Relaxed structures: Im-3m Ta(110) on Fm-3m MgSe(100)

10 cells of Ta(110) on 5 of MgSe(100), with [1-13] along [001]; the film is strained by +0.1% and −3.2% in the plane and +1.6% along its normal. The learned potential PET-MAD placed the film on the substrate, for up to three pairs of terminations. DFT then relaxed up to 6 Å on each side of the interface, with the rest of the substrate held and the rest of the film rigid, and the same atoms of each slab alone.

The interface (Mg35Se35Ta50), relaxed in r2SCAN+rVV10:
120
Lattice="3.8544 3.8544 0 -11.5633 7.7089 0 0 0 43.2" pbc="T T F"
Se -1.921 1.92 7.439
Se -5.775 5.774 7.439
Se -1.921 5.774 7.439
Se -9.63 9.629 7.439
Se -5.775 9.629 7.439
Mg -3.849 3.851 7.652
Mg 0.005 3.851 7.652
Mg -11.558 7.705 7.652
Mg -7.704 7.705 7.652
Mg -3.849 7.705 7.652
Mg -1.926 1.928 10.175
Mg 1.928 1.928 10.175
Mg -5.781 5.783 10.175
Mg -1.926 5.783 10.175
Mg -5.781 9.637 10.175
Se -3.856 3.852 10.282
Se -0.002 3.852 10.282
Se 3.853 3.852 10.282
Se -7.71 7.706 10.282
Se -3.856 7.706 10.282
Mg 0 0 12.97
Se -1.927 1.927 12.97
Se 1.927 1.927 12.97
Mg -3.854 3.854 12.97
Mg 0 3.854 12.97
Se -5.782 5.782 12.97
Se -1.927 5.782 12.97
Mg -7.709 7.709 12.97
Mg -3.854 7.709 12.97
Se -5.782 9.636 12.97
Se 0 0 15.695
Mg -1.927 1.927 15.695
Mg 1.927 1.927 15.695
Se -3.854 3.854 15.695
Se 0 3.854 15.695
Mg -5.782 5.782 15.695
Mg -1.927 5.782 15.695
Se -7.709 7.709 15.695
Se -3.854 7.709 15.695
Mg -5.782 9.636 15.695
Mg 0 0 18.421
Se -1.927 1.927 18.421
Se 1.927 1.927 18.421
Mg -3.854 3.854 18.421
Mg 0 3.854 18.421
Se -5.782 5.782 18.421
Se -1.927 5.782 18.421
Mg -7.709 7.709 18.421
Mg -3.854 7.709 18.421
Se -5.782 9.636 18.421
Mg 1.927 1.929 21.022
Se 0 0.002 21.102
Mg -1.974 1.861 21.177
Se -3.888 3.822 21.215
Se -0.085 3.839 21.165
Mg -1.959 5.743 21.173
Mg -5.749 5.825 21.173
Se -7.623 7.728 21.165
Se -3.819 7.745 21.215
Mg -5.734 9.707 21.177
Se 1.928 1.93 23.562
Mg -0.001 0.004 23.842
Mg -0.153 3.472 23.884
Mg -4.046 3.815 23.876
Mg -3.663 7.756 23.877
Mg -7.554 8.097 23.884
Se -1.984 5.563 24.05
Se -5.723 6.006 24.047
Se -2.186 1.696 24.173
Se -5.523 9.875 24.174
Ta 1.926 1.933 26.266
Ta -2.252 3.52 26.304
Ta -3.855 5.787 26.289
Ta -5.458 8.054 26.305
Ta -6.539 4.975 26.449
Ta -1.172 6.601 26.45
Ta -0.677 1.203 26.471
Ta -7.034 10.37 26.471
Ta 0.486 4.319 26.579
Ta -8.197 7.256 26.58
Ta -1.711 5.027 28.744
Ta -6 6.548 28.744
Ta -2.87 1.991 28.771
Ta -0.175 2.722 28.783
Ta 2.504 3.483 28.756
Ta -4.423 4.275 28.751
Ta -3.288 7.3 28.75
Ta -10.215 8.092 28.756
Ta -7.537 8.853 28.784
Ta -4.841 9.584 28.772
Ta -0.772 1.162 31.131
Ta 1.926 1.933 31.131
Ta -2.314 3.475 31.131
Ta 0.385 4.245 31.131
Ta -6.553 5.016 31.131
Ta -3.855 5.787 31.131
Ta -1.157 6.558 31.131
Ta -8.095 7.329 31.131
Ta -5.397 8.1 31.131
Ta -6.939 10.413 31.131
Ta -2.892 1.932 33.523
Ta -0.194 2.703 33.523
Ta 2.505 3.474 33.523
Ta -4.434 4.245 33.523
Ta -1.735 5.016 33.523
Ta -8.673 5.787 33.523
Ta -5.975 6.558 33.523
Ta -3.277 7.329 33.523
Ta -10.215 8.1 33.523
Ta -7.517 8.87 33.523
Ta -0.771 1.161 35.765
Ta 1.927 1.932 35.765
Ta -2.313 3.474 35.765
Ta 0.385 4.245 35.765
Ta -6.553 5.016 35.765
Ta -3.855 5.786 35.765
Ta -1.156 6.557 35.765
Ta -8.094 7.328 35.765
Ta -5.396 8.099 35.765
Ta -6.938 10.412 35.765

The strained slab of Im-3m Ta(110) alone (Ta50), relaxed in r2SCAN+rVV10:
50
Lattice="3.8544 3.8544 0 -11.5633 7.7089 0 0 0 22.4" pbc="T T F"
Ta -0.771 1.159 6.559
Ta 1.928 1.931 6.559
Ta -2.312 3.473 6.559
Ta 0.386 4.244 6.559
Ta -6.552 5.014 6.559
Ta -3.854 5.785 6.559
Ta -1.156 6.556 6.559
Ta -8.094 7.326 6.559
Ta -5.396 8.098 6.559
Ta -6.937 10.41 6.559
Ta -2.89 1.931 8.844
Ta -0.192 2.701 8.844
Ta 2.506 3.472 8.844
Ta -4.432 4.243 8.844
Ta -1.733 5.014 8.844
Ta -8.672 5.785 8.844
Ta -5.973 6.556 8.844
Ta -3.276 7.327 8.844
Ta -10.213 8.098 8.844
Ta -7.515 8.868 8.844
Ta -0.77 1.159 11.201
Ta 1.928 1.93 11.201
Ta -2.312 3.472 11.201
Ta 0.387 4.243 11.201
Ta -6.552 5.014 11.201
Ta -3.853 5.785 11.201
Ta -1.155 6.556 11.201
Ta -8.093 7.327 11.201
Ta -5.395 8.097 11.201
Ta -6.937 10.41 11.201
Ta -2.89 1.93 13.594
Ta -0.192 2.701 13.594
Ta 2.507 3.471 13.594
Ta -4.431 4.242 13.594
Ta -1.733 5.013 13.594
Ta -8.671 5.784 13.594
Ta -5.973 6.555 13.594
Ta -3.275 7.326 13.594
Ta -10.213 8.097 13.594
Ta -7.515 8.868 13.594
Ta -0.769 1.158 15.836
Ta 1.929 1.929 15.836
Ta -2.311 3.471 15.836
Ta 0.387 4.242 15.836
Ta -6.551 5.013 15.836
Ta -3.853 5.784 15.836
Ta -1.154 6.555 15.836
Ta -8.092 7.325 15.836
Ta -5.394 8.096 15.836
Ta -6.936 10.409 15.836
